Relaxed surfaces of B3N7C2Be2 (Cm)

Miller indices refer to the conventional cell with roughly a = 4.4 Å, b = 17.8 Å, c = 3.5 Å, beta = 114.4°. A slab's termination, or an adsorbate's site, needn't be the most stable one. Unless it was free, the lattice is the bulk crystal's, which may come from another functional.

A (001) slab (12 B, 8 Be, 8 C and 28 N atoms), relaxed in r2SCAN+rVV10 with the first 28 atoms held:
56
Lattice="4.3483 0 0 -2.1742 8.931 0 0 0 23.0321" pbc="T T F"
B 1.551 0 9.919
N 2.995 0 9.927
N 0.818 1.264 9.921
B 3.683 1.263 9.919
N 2.904 2.446 9.913
C 1.545 2.479 9.92
N 0.929 3.625 9.927
Be -0.623 3.831 9.907
Be 1.552 5.1 9.907
N -1.245 5.306 9.927
C -0.629 6.452 9.92
N 0.73 6.485 9.913
N -1.356 7.667 9.921
B 1.509 7.668 9.919
N 0.173 0 13.124
B 3.077 0 13.116
B 0.861 1.263 13.116
N 2.345 1.264 13.119
N 0.082 2.446 13.111
C 3.072 2.479 13.117
N 2.456 3.625 13.125
Be 0.904 3.831 13.105
Be 3.078 5.1 13.105
N 0.281 5.306 13.125
C 0.898 6.452 13.117
N 2.256 6.485 13.111
B -1.313 7.668 13.116
N 0.171 7.667 13.119
B 0.002 0 6.669
N 1.445 0 6.669
B 2.134 1.263 6.674
N 3.618 1.264 6.675
N 1.355 2.448 6.682
C -0.005 2.479 6.697
N -0.622 3.625 6.737
Be 2.175 3.832 6.738
Be 0.001 5.099 6.738
N 1.552 5.306 6.737
N -0.82 6.484 6.682
C 2.169 6.452 6.697
B -0.04 7.668 6.674
N 1.444 7.667 6.675
N 1.639 2.447 16.346
C 0.279 2.48 16.339
N -0.335 3.625 16.306
Be 2.461 3.831 16.293
Be 0.287 5.1 16.293
N 1.839 5.306 16.306
N -0.535 6.484 16.346
C 2.453 6.451 16.339
B 0.286 0 16.367
N 1.729 0 16.372
B 2.417 1.263 16.362
N 3.901 1.264 16.361
B 0.243 7.669 16.362
N 1.727 7.667 16.361

A (010) slab (6 B, 4 Be, 4 C and 14 N atoms), relaxed in r2SCAN+rVV10:
28
Lattice="3.543 0 0 1.8733 3.9241 0 0 0 30.0137" pbc="T T F"
N 5.17 3.431 6.849
Be 4.376 2.132 6.867
C 3.523 0.009 8.019
N 4.085 1.26 8.11
B 4.464 1.945 9.294
N 5.1 3.279 9.268
B 0.018 0.006 10.535
N 0.656 1.301 10.547
B 0.953 1.923 11.808
N 1.592 3.262 11.803
N 0.617 1.22 12.99
C 1.911 3.915 13.019
N 1.656 3.354 14.165
Be 0.97 1.962 14.374
Be 0.033 0 15.639
N 0.72 1.391 15.849
C 0.974 1.953 16.995
N 1.554 3.182 17.024
N 0.655 1.3 18.211
B 1.89 3.885 18.206
B 0.954 1.968 19.478
N 1.593 3.263 19.467
N 4.164 1.317 20.745
B 5.401 3.908 20.72
N 5.021 3.222 21.904
C 4.46 1.971 21.994
Be 3.439 0.17 23.146
N 4.233 1.469 23.164

A (041) slab (15 B, 10 Be, 10 C and 35 N atoms), relaxed in r2SCAN+rVV10 with the first 30 atoms held:
70
Lattice="4.3483 0 0 -0.8785 10.9843 0 0 0 28.2796" pbc="T T F"
B 0.672 9.123 11.549
N 2.116 9.118 11.556
Be 0.025 4.153 11.909
N 1.577 4.309 12.046
N -0.06 10.149 12.287
B 2.805 10.15 12.285
C 2.193 5.245 12.707
N 3.552 5.276 12.72
N 2.904 0.131 12.969
C 1.545 0.154 12.993
B -0.017 6.234 13.414
N 1.466 6.232 13.415
N 0.929 1.081 13.667
Be 3.726 1.26 13.771
B 2.199 7.262 14.149
N 3.642 7.257 14.156
Be 1.552 2.292 14.509
N 3.103 2.448 14.645
B -0.017 8.288 14.885
N 1.466 8.288 14.887
N 0.73 3.414 15.32
C 3.72 3.384 15.306
C 2.193 9.277 15.593
N 3.552 9.254 15.569
B 1.509 4.373 16.014
N 2.993 4.371 16.015
N 1.577 10.204 16.266
Be 0.025 10.383 16.37
B 3.725 5.4 16.749
N 0.82 5.395 16.755
N 2.533 8.023 7.3
N 0.18 9.247 7.252
C 3.174 9.172 7.389
Be 0.958 7.857 7.486
B 0.998 10.323 7.753
N 2.483 10.34 7.761
N 1.235 0.422 8.425
B 4.14 0.403 8.456
Be 3.01 7.087 8.541
N 0.224 6.934 8.694
B 1.971 1.357 9.259
N 3.454 1.374 9.278
C 0.765 7.39 9.79
N 2.115 7.289 9.926
C -0.128 2.242 10.12
N 1.231 2.224 10.08
N -0.014 8.125 10.758
B 2.85 8.141 10.776
N 3.65 3.059 10.947
Be 2.104 3.197 11.055
Be 3.175 0.329 17.212
N 0.386 0.52 17.358
N 2.948 6.378 17.536
B 1.463 6.389 17.554
C 1.045 1.309 18.163
N 2.407 1.322 18.193
N 0.645 7.219 18.399
C 3.639 7.109 18.52
N 0.359 2.183 19.021
B 3.223 2.168 19.011
N 2.999 7.553 19.584
B 1.138 3.133 19.839
Be 1.422 7.418 19.797
N 2.581 3.112 19.871
B 3.317 4.165 20.545
N 0.452 4.189 20.556
Be 3.474 6.628 20.839
C 1.229 5.342 20.935
N 0.688 6.527 21.022
N 2.58 5.249 21.066

A (021) slab (12 B, 8 Be, 8 C and 28 N atoms), relaxed in r2SCAN+rVV10 with the first 20 atoms held:
56
Lattice="4.3483 0 0 0.6478 9.4861 0 0 0 25.0335" pbc="T T F"
N 1.466 7.218 10.599
B 4.331 7.219 10.597
B 2.199 8.408 11.022
N 3.642 8.406 11.03
B 3.683 0.111 11.448
N 0.818 0.111 11.451
N 2.904 1.227 11.842
C 1.545 1.256 11.859
N 0.929 2.332 12.252
Be 3.726 2.533 12.303
Be 1.552 3.727 12.731
N 3.103 3.915 12.819
N 0.73 5.029 13.203
C 3.72 4.996 13.198
B 1.509 6.142 13.607
N 2.993 6.14 13.609
N 0.82 7.328 14.04
B 3.725 7.331 14.033
B 1.509 8.52 14.459
N 2.993 8.52 14.461
N 1.632 7.256 7.21
C 4.616 7.199 7.343
B 2.453 8.424 7.373
N 3.936 8.435 7.389
N 3.988 6.066 7.511
N 1.167 0.179 7.662
B 4.072 0.166 7.69
Be 2.412 5.985 7.711
B 1.91 1.355 8.079
N 3.391 1.371 8.101
N 1.175 2.479 8.489
C 4.158 2.517 8.498
N 3.601 3.615 8.876
Be 2.055 3.751 8.975
Be 4.329 5.154 8.952
N 1.61 5.302 9.194
C 2.219 6.174 10.016
N 3.549 6.127 10.14
N 0.075 0.138 14.89
C 3.097 0.08 15.03
N 2.489 0.98 15.831
Be 0.845 1.103 16.074
Be 3.211 2.479 16.052
N 0.42 2.679 16.133
C 1.066 3.732 16.526
N 2.436 3.759 16.549
N 0.385 4.888 16.942
B 3.251 4.862 16.957
Be 2.853 0.228 17.334
B 1.163 6.07 17.357
N 2.606 6.058 17.391
N 0.064 0.206 17.531
B 3.344 7.272 17.671
N 4.824 7.304 17.67
C 1.244 8.53 17.709
N 2.606 8.461 17.815
